Relaxed structures: amorphous Ge40Si21Te21Se18

A learned potential made each cell by melting and quenching, and DFT then relaxed it at 0 K.

A cell of the glass, with its volume free (40 Ge, 18 Se, 21 Si and 21 Te atoms), relaxed in r2SCAN+rVV10:
100
Lattice="13.9438 0 0 0 13.9438 0 0 0 13.9438" pbc="T T T"
Ge 12.829 4.77 0.15
Se 10.956 8.281 0.229
Se 0.833 9.572 0.457
Ge 3.777 11.671 0.73
Se 5.672 3.739 0.792
Ge 5.664 6.152 0.789
Te 6.815 0.545 0.853
Si 10.802 3.753 0.886
Ge 10.605 1.363 1.004
Si 1.655 1.733 1.063
Se 0.412 13.722 1.171
Si 0.596 3.798 1.421
Ge 12.512 6.929 1.453
Te 5.268 9.551 1.456
Si 11.602 11.607 1.458
Ge 2.402 5.341 1.671
Ge 9.249 7.316 1.799
Ge 9.237 11.16 1.889
Si 12.224 13.792 2.074
Si 4.072 3.787 2.427
Ge 0.252 8.438 2.457
Se 3.231 1.691 2.743
Ge 8.857 1.249 2.873
Si 11.313 4.162 3.142
Ge 12.783 10.349 3.206
Te 6.29 6.632 3.303
Ge 2.225 7.183 3.316
Se 8.912 9.282 3.305
Se 13.53 3.518 3.474
Se 11.114 6.44 3.529
Ge 8.331 12.826 3.485
Ge 4.31 8.638 3.855
Ge 7.004 2.471 4.066
Si 5.49 4.376 4.178
Ge 3.573 11.18 4.412
Ge 5.977 12.286 4.36
Se 12.295 13.837 4.358
Si 13.751 12 4.643
Se 10.548 2.548 4.677
Te 1.959 13.358 4.849
Ge 11.26 9.846 5.284
Te 5.545 0.769 5.35
Ge 1.838 6.189 5.579
Te 9.604 12.199 5.808
Ge 8.465 3.027 5.958
Te 8.561 5.627 6.002
Te 2.475 3.61 6.071
Si 4.65 4.824 6.343
Ge 7.103 11.427 6.417
Se 4.03 6.981 6.494
Te 7.299 8.802 6.472
Te 12.702 4.787 6.595
Se 13.236 10.959 6.581
Ge 0.022 7.155 7.101
Te 3.564 10.492 7.168
Si 10.582 5.719 7.527
Ge 2.113 12.857 7.788
Te 8.434 1.313 7.977
Te 10.981 8.131 7.965
Si 5.408 11.993 8.064
Se 5.731 4.037 8.191
Se 4.331 0.027 8.255
Si 7.122 7.955 8.863
Si 7.283 5.579 9.123
Te 1.563 6.168 9.123
Te 1.748 1.9 9.39
Ge 13.755 3.781 9.437
Si 9.611 4.837 9.425
Se 4.976 8.134 9.683
Si 9.694 2.538 9.788
Te 11.945 1.39 9.873
Te 8.949 11.529 9.909
Ge 6.239 11.533 10.26
Ge 8.707 8.922 10.522
Ge 10.904 7.893 10.602
Te 1.795 11.813 10.676
Te 13.017 9.28 10.997
Ge 6.228 5.355 11.327
Si 10.827 5.614 11.308
Ge 0.519 7.135 11.336
Se 6.391 2.918 11.431
Ge 1.142 0.403 11.463
Ge 5.441 9.596 11.511
Se 5.9 13.444 11.59
Ge 13.168 5.001 11.697
Se 3.806 5.217 11.76
Si 8.588 2.708 11.862
Ge 12.714 0.943 12.477
Ge 3.324 10.48 12.462
Ge 9.327 12.294 12.468
Ge 7.525 8.875 12.64
Te 11.95 12.072 12.809
Ge 2.194 8.267 12.905
Te 3.056 1.268 13.015
Ge 9.385 4.74 13.063
Ge 8.939 0.719 13.2
Ge 7.524 6.427 13.202
Si 3.475 6.381 13.714
Si 5.942 12.338 13.661
Si 7.861 10.932 13.867

A cell of the glass, with its volume free (40 Ge, 18 Se, 21 Si and 21 Te atoms), relaxed in r2SCAN+rVV10:
100
Lattice="13.9125 0 0 0 13.9125 0 0 0 13.9125" pbc="T T T"
Se 11.338 2.105 0.121
Ge 5.19 0.588 0.237
Se 10.112 12.503 0.192
Si 9.772 8.53 0.314
Si 4.753 4.468 0.379
Te 4.207 6.862 0.672
Se 13.474 8.429 0.791
Ge 13.316 0.85 0.944
Ge 1.591 12.259 0.913
Ge 2.533 3.683 1.084
Ge 1.83 1.427 1.6
Se 7.839 8.286 1.563
Si 11.433 7.942 1.749
Te 3.694 10.832 1.797
Te 7.908 2.149 1.96
Ge 6.411 4.315 2.126
Te 10.835 5.48 2.171
Ge 4.937 13.066 2.283
Ge 8.24 6.025 2.494
Se 1.363 5.152 2.58
Te 12.261 13.079 2.666
Ge 3.22 0.481 3.418
Te 11.38 9.378 3.801
Te 8.719 11.678 3.861
Te 1.655 8.682 3.994
Si 6.574 12.842 4.008
Si 6.993 1.208 4.124
Se 13.552 2.334 4.257
Ge 5.025 4.436 4.277
Te 5.487 8.958 4.379
Si 13.482 0.089 4.631
Ge 4.811 2.053 4.551
Ge 2.564 4.821 4.62
Ge 13.02 7.48 4.655
Ge 8.436 9.019 4.651
Se 8.224 6.064 4.951
Ge 1.798 13.268 5.032
Si 2.121 10.883 5.35
Te 8.728 1.735 5.842
Ge 2.525 6.931 5.901
Si 4.378 10.648 5.93
Ge 1.23 3.118 5.964
Se 5.46 12.655 6.055
Si 6.247 5.503 6.164
Se 11.979 13.286 6.222
Te 11.433 4.694 6.284
Ge 4.856 7.467 6.525
Ge 2.323 0.935 6.909
Ge 13.211 8.569 6.865
Ge 4.594 2.041 6.989
Si 0.793 10.386 7.179
Se 8.295 8.973 7.301
Si 13.715 4.553 7.409
Ge 0.762 6.748 7.611
Ge 7.014 2.187 7.726
Ge 13.4 12.291 7.819
Te 3.912 4.355 7.948
Ge 4.514 9.461 8.016
Ge 7.524 4.582 8.15
Si 9.982 5.228 8.337
Se 7.986 12.501 8.358
Si 9.65 7.607 8.532
Ge 11.771 8.721 8.827
Se 10.815 1.46 8.929
Ge 2.21 9.768 9.001
Te 1.076 0.085 9.173
Si 7.091 0.504 9.405
Ge 6.443 10.25 9.416
Se 11.743 11.234 9.393
Se 13.492 3.719 9.517
Se 4.853 0.304 9.731
Si 1.217 7.69 9.743
Si 9.597 12.082 9.986
Ge 10.945 3.75 10.23
Ge 2.271 11.729 10.55
Ge 4.791 11.946 10.618
Si 10.082 0.35 10.72
Ge 2.085 3.587 10.655
Ge 6.789 5.139 10.656
Te 2.976 6.194 10.731
Ge 8.833 8.151 10.678
Si 13.047 8.145 10.833
Te 6.264 7.733 10.927
Se 8.027 1.117 11.404
Ge 8.69 10.475 11.458
Te 5.046 3.48 11.924
Te 12.051 6.076 11.869
Te 3.111 9.351 12.265
Si 9.76 6.956 12.481
Se 13.439 13.703 12.627
Ge 12.872 9.737 12.683
Ge 1.091 11.096 12.676
Si 11.188 0.192 12.794
Te 8.449 4.827 12.762
Te 6.114 12.292 12.891
Si 10.471 10.47 13.034
Te 0.838 4.035 13.085
Ge 1.84 6.824 13.148
Se 2.738 0.251 13.54
Ge 5.327 9.766 13.792

A cell of the glass, with its volume free (40 Ge, 18 Se, 21 Si and 21 Te atoms), relaxed in r2SCAN+rVV10:
100
Lattice="14.0173 0 0 0 14.0173 0 0 0 14.0173" pbc="T T T"
Ge 5.622 3.543 0.016
Ge 3.884 5.31 0.112
Te 13.238 12.754 0.248
Ge 7.87 4.126 0.888
Ge 8.821 8.385 0.971
Se 3.498 0.011 1.202
Te 4.979 7.33 1.29
Te 7.341 10.481 1.274
Ge 0.581 6.655 1.378
Ge 5.031 1.8 1.656
Te 2.075 4.209 1.727
Se 7.113 0.652 2.15
Ge 8.303 6.224 2.114
Ge 10.828 6.1 2.196
Te 11.096 8.849 2.294
Te 10.192 12.654 2.3
Ge 11.451 2.023 2.747
Se 4.045 10.683 2.746
Si 7.938 2.697 2.867
Ge 13.003 5.978 3.329
Te 0.478 9.646 3.512
Si 6.131 10.142 3.498
Te 13.595 3.42 3.823
Ge 4.107 6.967 3.752
Se 13.843 13.415 3.901
Si 3.009 4.784 4.029
Si 11.608 13.978 4.001
Te 4.205 2.421 4.134
Se 9.735 2.972 4.211
Ge 2.983 9.154 4.273
Ge 8.038 6.552 4.54
Ge 9.472 11.687 4.617
Ge 6.103 8.048 4.725
Si 6.61 3.023 4.805
Ge 10.611 9.489 4.889
Te 6.927 11.909 5.11
Si 13.002 9.325 5.544
Ge 12.505 6.901 5.639
Si 1.196 4.323 5.652
Se 2.735 12.807 5.727
Se 6.713 4.989 5.881
Ge 9.986 7.298 5.961
Si 0.503 13.059 6.043
Se 10.591 13.319 5.978
Ge 2.307 10.44 6.302
Te 6.68 1.223 6.627
Se 2.199 2.696 6.898
Si 13.761 5.464 7.086
Se 2.804 7.209 7.112
Ge 13.609 11.062 7.201
Se 12.291 1.851 7.344
Te 6.462 8.484 7.327
Ge 0.485 1.03 7.426
Se 9.71 10.502 8.119
Ge 9.408 8.018 8.42
Ge 12.226 4.049 8.467
Te 9.171 4.223 8.458
Si 4.239 8.327 8.493
Te 3.837 10.829 8.617
Si 7.626 2.236 8.714
Ge 1.108 6.595 8.724
Si 11.815 10.996 8.86
Te 4.664 4.753 9.135
Ge 1.223 10.806 9.126
Se 3.786 0.61 9.346
Se 11.54 7.107 9.379
Se 8.546 0.275 9.549
Si 1.49 0.692 9.593
Si 0.676 8.659 10.04
Si 12.401 9.066 10.14
Ge 11.056 1.251 10.202
Ge 2.159 4.8 10.225
Ge 12.115 12.874 10.378
Ge 6.448 3.374 10.488
Ge 0.543 12.723 10.544
Ge 4.539 7.123 10.565
Si 1.076 2.665 10.789
Se 12.955 3.386 10.818
Ge 8.529 7.33 10.851
Ge 8.409 4.824 10.976
Si 4.406 0.285 11.566
Te 5.856 12.324 11.731
Te 6.345 8.375 11.914
Ge 7.973 0.137 12.013
Ge 2.774 6.299 12.132
Ge 6.035 1.879 12.311
Ge 1.52 8.456 12.272
Si 11.77 9.459 12.361
Si 11.664 11.804 12.471
Te 9.191 11.755 12.567
Ge 10.012 7.858 12.827
Si 1.283 12.437 12.801
Te 3.007 10.524 12.936
Te 10.397 1.441 13.007
Se 1.547 2.296 13.024
Ge 9.608 3.949 13.043
Si 2.676 0.294 13.11
Se 13.499 5.263 13.597
Ge 11.191 5.782 13.782
Te 13.664 8.979 14.004

A cell of the glass, with its volume free (40 Ge, 18 Se, 21 Si and 21 Te atoms), relaxed in r2SCAN+rVV10:
100
Lattice="13.905 0 0 0 13.905 0 0 0 13.905" pbc="T T T"
Te 6.595 9.448 0.08
Si 4.795 3.6 0.241
Ge 8.971 10.988 0.288
Te 3.198 8.175 0.536
Te 0.762 1.912 0.632
Te 3.55 12.463 0.746
Se 13.223 9.028 0.898
Se 7.381 12.802 1.024
Ge 5.924 5.558 1.055
Ge 12.448 0.74 1.444
Ge 11.316 2.976 1.618
Ge 8.837 2.591 1.822
Ge 1.483 10.007 1.809
Te 4.256 1.913 2.189
Te 0.816 5.495 2.153
Te 9.578 8.253 2.172
Si 4.383 6.892 2.294
Ge 7.446 4.481 2.645
Se 10.642 12.172 2.555
Si 12.07 8.531 2.754
Si 8.531 12.791 2.942
Ge 11.318 4.805 3.317
Ge 9.235 6.008 3.406
Ge 2.923 5.607 3.683
Si 12.971 6.496 3.654
Se 8.47 1.036 3.78
Te 5.9 8.239 3.805
Ge 12.474 0.579 3.922
Te 13.848 12.214 3.877
Se 0.64 1.952 4.172
Si 3.949 3.525 4.239
Ge 1.595 9.187 4.285
Ge 11.729 10.461 4.313
Ge 2.342 13.657 4.279
Se 7.641 11.204 4.375
Ge 6.232 4.046 4.721
Te 3.533 10.957 4.755
Se 11.024 3.45 5.269
Ge 6.415 6.325 5.502
Ge 2.226 7.083 5.526
Si 9.548 10.66 5.561
Ge 5.807 0.562 5.669
Ge 8.857 6.504 5.786
Ge 13.732 6.791 5.925
Ge 10.414 0.575 6.014
Ge 0.165 3.394 6.107
Te 13.561 9.459 6.219
Ge 2.697 2.905 6.315
Te 3.292 0.365 6.782
Ge 6.64 2.75 6.771
Si 10.348 4.964 6.892
Ge 9.2 8.675 6.876
Se 9.462 12.297 7.22
Ge 3.768 10.25 7.276
Se 12.965 1.497 7.454
Ge 7.014 13 7.502
Ge 8.771 1.865 7.585
Ge 3.39 7.803 7.581
Ge 12.197 6.249 7.728
Ge 5.684 6.823 7.738
Si 7.15 8.737 8.176
Ge 5.944 10.85 8.277
Si 5.81 4.404 8.424
Se 2.036 11.44 8.419
Ge 11.015 8.264 8.54
Te 3.323 4.154 8.593
Si 9.947 3.574 8.729
Se 12.548 12.419 8.791
Si 12.102 2.793 9.135
Se 7.836 0.475 9.315
Se 1.953 7.746 9.549
Te 13.43 4.898 9.641
Si 1.027 9.846 9.724
Ge 12.499 10.068 9.654
Se 1.543 1.219 9.767
Si 13.698 13.702 10.329
Si 9.764 7.191 10.364
Si 7.662 8.211 10.368
Si 9.172 4.868 10.522
Si 6.819 4.5 10.564
Te 5.032 11.029 10.729
Se 11.99 1.357 11.025
Se 5.19 0.933 11.205
Te 5.788 6.722 11.362
Te 9.152 11.658 11.377
Si 7.177 10.094 11.615
Ge 2.934 1.394 11.79
Ge 11.504 10.308 11.91
Se 1.376 10.491 11.958
Ge 13.642 3.066 12.195
Ge 6.182 2.816 12.299
Si 0.371 12.56 12.264
Te 11.1 7.757 12.437
Te 2.937 4.031 12.465
Ge 9.384 4.523 12.944
Te 8.559 1.864 13.139
Si 1.957 13.814 13.44
Se 11.837 4.318 13.527
Ge 7.568 6.863 13.53
Te 12.113 12.535 13.589

A cell of the glass, with its volume free (40 Ge, 18 Se, 21 Si and 21 Te atoms), relaxed in r2SCAN+rVV10:
100
Lattice="14.1407 0 0 0 14.1407 0 0 0 14.1407" pbc="T T T"
Ge 13.746 6.565 0.231
Ge 4.569 7.815 0.232
Se 8.063 12.063 0.179
Ge 11.83 3.239 0.336
Ge 4.802 3.33 1.149
Se 9.878 6.564 1.156
Si 14.011 2.911 1.323
Ge 1.067 4.968 1.315
Ge 12.526 10.3 1.541
Te 4.319 11.933 1.806
Te 9.969 2.39 1.977
Te 5.487 5.852 2.113
Ge 13.24 8.037 2.066
Se 0.505 13.501 2.228
Ge 4.384 9.325 2.31
Si 8.148 11.342 2.32
Te 7.339 8.932 2.515
Se 2.95 2.633 2.739
Si 10.393 10.779 2.766
Ge 11.274 7.03 3.006
Ge 0.08 11.327 3.02
Te 6.378 0.838 3.204
Ge 2.032 9.875 3.239
Si 1.671 5.836 3.483
Ge 13.722 2.522 3.716
Si 0.748 7.956 3.773
Se 11.138 12.776 3.806
Si 11.327 2.716 4.053
Si 3.94 5.752 4.129
Si 7.33 12.784 4.054
Ge 0.812 0.388 4.348
Ge 10.351 8.906 4.295
Ge 11.126 5.134 4.546
Si 3.788 3.386 4.745
Si 0.486 4.427 4.918
Si 12.958 11.778 4.963
Si 4.733 1.247 5.098
Ge 6.685 8.889 5.097
Se 3.023 13.853 5.22
Te 8.638 5.394 5.31
Ge 9.294 13.459 5.344
Ge 4.448 7.765 5.43
Ge 2.924 9.754 5.572
Si 8.736 7.877 5.805
Ge 12.056 9.735 5.807
Si 13.917 8.259 5.883
Ge 6.675 11.272 5.875
Te 10.103 1.704 6.046
Se 13.848 13.394 6.243
Te 1.931 3.051 6.514
Te 13.032 5.773 6.459
Ge 4.521 11.042 7.063
Te 5.868 0.906 7.335
Se 1.219 9.374 7.277
Ge 8.679 11.979 7.265
Ge 10.518 10.359 7.588
Te 6.023 5.08 7.734
Si 4.476 7.074 7.689
Te 9.612 7.987 8.19
Te 2.187 6.27 8.414
Ge 3.642 3.96 8.548
Ge 4.464 13.097 8.486
Te 10.752 4.24 8.765
Te 5.345 9.188 8.83
Ge 13.232 3.207 8.988
Se 8.89 1.045 9.231
Se 12.079 11.283 9.189
Te 2.216 14.019 9.596
Ge 8.516 12.805 9.651
Ge 11.99 8.937 10.276
Ge 6.083 12.893 10.337
Te 12.807 1.135 10.609
Ge 3.436 2.124 10.552
Ge 6.752 6.689 10.898
Se 1.815 10.217 11.041
Se 4.517 5.749 11.07
Ge 10.726 12.501 11.056
Si 10.214 4.167 11.162
Ge 7.856 1.729 11.264
Ge 5.54 0.906 11.434
Te 0.025 4.525 11.388
Se 7.979 4.095 11.635
Si 14.047 9.19 11.691
Se 10.853 6.227 11.929
Te 5.148 11.129 11.968
Ge 1.851 12.41 12.169
Ge 11.173 2.25 12.306
Ge 0.845 7.018 12.284
Te 10.496 9.976 12.359
Ge 1.942 2.945 12.462
Si 3.228 6.534 12.8
Se 13.501 12.596 12.835
Se 9.336 0.827 12.951
Te 6.912 7.893 13.233
Si 12.859 10.489 13.298
Se 5.351 0.538 13.787
Se 0.926 1.441 14.049
Ge 2.97 4.518 14.009
Si 11.552 5.624 14.041
Si 5.793 12.443 14.015

A cell of the glass, with its volume free (40 Ge, 18 Se, 21 Si and 21 Te atoms), relaxed in r2SCAN+rVV10:
100
Lattice="13.9498 0 0 0 13.9498 0 0 0 13.9498" pbc="T T T"
Te 13.895 8.003 0.087
Ge 0.695 3.839 0.244
Ge 4.503 1.193 0.362
Ge 11.131 7.428 0.466
Te 7.686 7.628 0.604
Te 12.56 11.921 0.817
Ge 2.265 12.009 0.773
Te 4.979 12.112 0.928
Te 12.193 4.218 1.144
Ge 10.639 9.984 1.13
Ge 1.787 0.57 1.162
Ge 8.015 4.965 1.329
Te 8.45 11.699 1.251
Si 9.851 13.871 1.425
Se 8.424 1.688 1.493
Se 5.553 4.986 2.008
Ge 2.141 3.936 2.236
Ge 4.392 2.868 2.354
Te 2.348 6.508 2.705
Te 1.454 10.514 2.878
Te 13.798 0.748 3.217
Ge 11.164 0.159 3.541
Se 10.896 9.327 3.455
Ge 7.04 11.34 3.63
Ge 13.926 6.911 3.788
Se 3.515 13.543 3.81
Si 0.762 3.12 3.979
Se 6.503 8.143 4.123
Te 10.411 2.531 4.442
Ge 4.983 6.121 4.409
Se 13.183 4.716 4.537
Te 7.494 13.93 4.528
Ge 9.13 10.345 4.688
Si 2.34 11.848 4.836
Ge 4.518 2.459 4.897
Te 9.725 6.3 5.135
Si 5.111 0.18 5.352
Te 6.643 3.956 5.4
Si 8.168 8.252 5.67
Te 10.755 12.324 5.693
Se 3.889 10.64 5.966
Te 2.196 2.86 6.06
Se 0.67 12.73 6.213
Te 0.854 8.349 6.505
Si 10.321 1.826 6.83
Ge 4.884 12.513 7.148
Ge 8.917 13.745 7.076
Te 4.1 6.82 7.284
Si 10.296 5.756 7.527
Se 7.001 11.505 7.532
Te 12.719 1.769 7.822
Se 12.512 5.579 7.876
Ge 9.292 3.65 8.009
Ge 6.86 3.977 8.001
Ge 1.774 5.716 7.997
Ge 7.496 7.93 7.959
Si 1.408 12.174 8.317
Ge 12.978 7.882 8.384
Te 10.904 9.422 8.373
Si 6.079 6.163 8.647
Ge 1.815 9.779 8.598
Si 9.53 7.388 8.954
Ge 6.433 9.794 9.104
Ge 3.492 13.088 9.088
Te 3.292 1.815 9.194
Ge 4.048 9.564 9.606
Se 10.428 13.184 9.609
Se 6.888 0.451 9.8
Ge 5.788 2.576 9.755
Si 12.37 0.436 9.942
Se 9.729 2.73 10.156
Se 0.11 12.793 10.153
Ge 0.488 8.489 10.27
Ge 1.934 6.488 10.511
Si 5.697 6.452 10.966
Se 13.083 4.663 11.138
Ge 3.78 11.598 11.069
Si 9.39 6.643 11.172
Si 3.792 7.787 11.211
Ge 7.242 9.958 11.491
Si 5.762 4.208 11.618
Si 9.415 4.315 11.755
Se 9.568 10.527 11.805
Si 9.586 12.805 11.765
Ge 2.983 1.151 12.001
Se 11.251 7.607 11.989
Si 7.363 13.706 11.963
Si 7.444 7.588 12.064
Ge 13.557 9.958 12.101
Ge 12.372 1.313 12.248
Ge 5.846 11.831 12.392
Ge 11.542 3.634 12.65
Ge 0.704 5.747 12.573
Ge 2.057 10.617 12.626
Te 3.639 3.67 12.816
Ge 0.73 1.575 13.111
Si 7.533 3.851 13.067
Se 3.623 8.784 13.273
Si 11.138 13.549 13.43
Ge 6.94 1.549 13.539
